Relaxed crystal structures

RaCoO3 (P63/mmc), relaxed in r2SCAN+U:
{"group": "P6_3/mmc", "cell": {"a": 5.816, "c": 4.787}, "sites": [["Ra", "2d", "1/3", "2/3", 0.75], ["Co", "2a", 0, 0, 0], ["O", "6h", 0.144, 0.288, 0.25]]}

Cs2CoO3 (Cmcm), relaxed in r2SCAN+U:
{"group": "Cmcm", "cell": {"a": 10.91, "b": 7.696, "c": 5.425}, "sites": [["Cs", "8g", 0.1612, 0.659, 0.25], ["Co", "4c", 0, 0.0691, 0.25], ["O", "8e", 0.1102, 0, 0], ["O", "4c", 0, 0.3023, 0.25]]}

Rb3CoO3(O2) (P21/m), relaxed in r2SCAN+U:
{"group": "P2_1/m", "cell": {"a": 6.209, "b": 5.329, "c": 10.439, "beta": 110.23}, "sites": [["Rb", "2e", 0.4982, 0.25, 0.9078], ["Rb", "2e", 0.8246, 0.25, 0.3074], ["Rb", "2e", 0.7561, 0.25, 0.6767], ["Co", "2e", 0.0805, 0.25, 0.0375], ["O", "2e", 0.3644, 0.25, 0.1599], ["O", "4f", 0.0847, 0.0011, 0.9107], ["O", "2e", 0.2089, 0.25, 0.5946], ["O", "2e", 0.2871, 0.25, 0.4903]]}

Cs3CoO3(O2) (Imma), relaxed in r2SCAN+U:
{"group": "Imma", "cell": {"a": 9.763, "b": 5.946, "c": 16.319}, "sites": [["Cs", "8i", 0.2089, 0.25, 0.8909], ["Cs", "4e", 0, 0.25, 0.2866], ["Co", "4e", 0, 0.25, 0.0668], ["O", "4a", 0, 0, 0], ["O", "8i", 0.1503, 0.25, 0.1251], ["O", "4e", 0, 0.25, 0.7472], ["O", "4e", 0, 0.25, 0.6657]]}

Cs3CoO3(O2) (Ima2), relaxed in r2SCAN+U:
{"group": "Ima2", "cell": {"a": 5.947, "b": 17.078, "c": 9.38}, "sites": [["Cs", "4b", 0.25, 0.8751, 0.1683], ["Cs", "4b", 0.25, 0.9112, 0.7323], ["Cs", "4b", 0.25, 0.2684, 0.9016], ["Co", "4b", 0.25, 0.0621, 0.978], ["O", "4a", 0, 0, 0.0014], ["O", "4b", 0.25, 0.0981, 0.8031], ["O", "4b", 0.25, 0.1357, 0.1076], ["O", "4b", 0.25, 0.7625, 0.9003], ["O", "4b", 0.25, 0.6987, 0.9815]]}

Cs3CoO3(O3) (Ima2), relaxed in r2SCAN+U:
{"group": "Ima2", "cell": {"a": 5.93, "b": 16.649, "c": 10.4}, "sites": [["Cs", "4b", 0.25, 0.876, 0.163], ["Cs", "4b", 0.25, 0.9152, 0.7587], ["Cs", "4b", 0.25, 0.2713, 0.8786], ["Co", "4b", 0.25, 0.0643, 0.9852], ["O", "4a", 0, 0, 0.0086], ["O", "4b", 0.25, 0.0981, 0.8253], ["O", "4b", 0.25, 0.1434, 0.0956], ["O", "4b", 0.25, 0.762, 0.9106], ["O", "4b", 0.25, 0.6308, 0.9657], ["O", "4b", 0.25, 0.7069, 0.0067]]}

Fr3CoO3(O2) (Ima2), relaxed in r2SCAN+U:
{"group": "Ima2", "cell": {"a": 6.031, "b": 17.53, "c": 9.564}, "sites": [["Fr", "4b", 0.25, 0.8778, 0.1683], ["Fr", "4b", 0.25, 0.9114, 0.7234], ["Fr", "4b", 0.25, 0.2651, 0.8926], ["Co", "4b", 0.25, 0.06, 0.9715], ["O", "4a", 0, 0, -0.0017], ["O", "4b", 0.25, 0.0951, 0.7998], ["O", "4b", 0.25, 0.1331, 0.0966], ["O", "4b", 0.25, 0.7666, 0.8991], ["O", "4b", 0.25, 0.7049, 0.98]]}
